Relaxed crystal structures

EuPd2Al3 (P6/mmm), relaxed in r2SCAN:
{"group": "P6/mmm", "cell": {"a": 9.443, "c": 4.262}, "sites": [["Eu", "1a", 0, 0, 0], ["Eu", "2d", "1/3", "2/3", 0.5], ["Pd", "6l", 0.1844, 0.3688, 0], ["Al", "3f", 0.5, 0, 0], ["Al", "6k", 0.3029, 0, 0.5]]}

Hf2NiAl3 (P63/mmc), relaxed in r2SCAN:
{"group": "P6_3/mmc", "cell": {"a": 5.227, "c": 8.161}, "sites": [["Hf", "4f", "1/3", "2/3", 0.0637], ["Ni", "2a", 0, 0, 0], ["Al", "6h", 0.8333, 0.6666, 0.25]]}
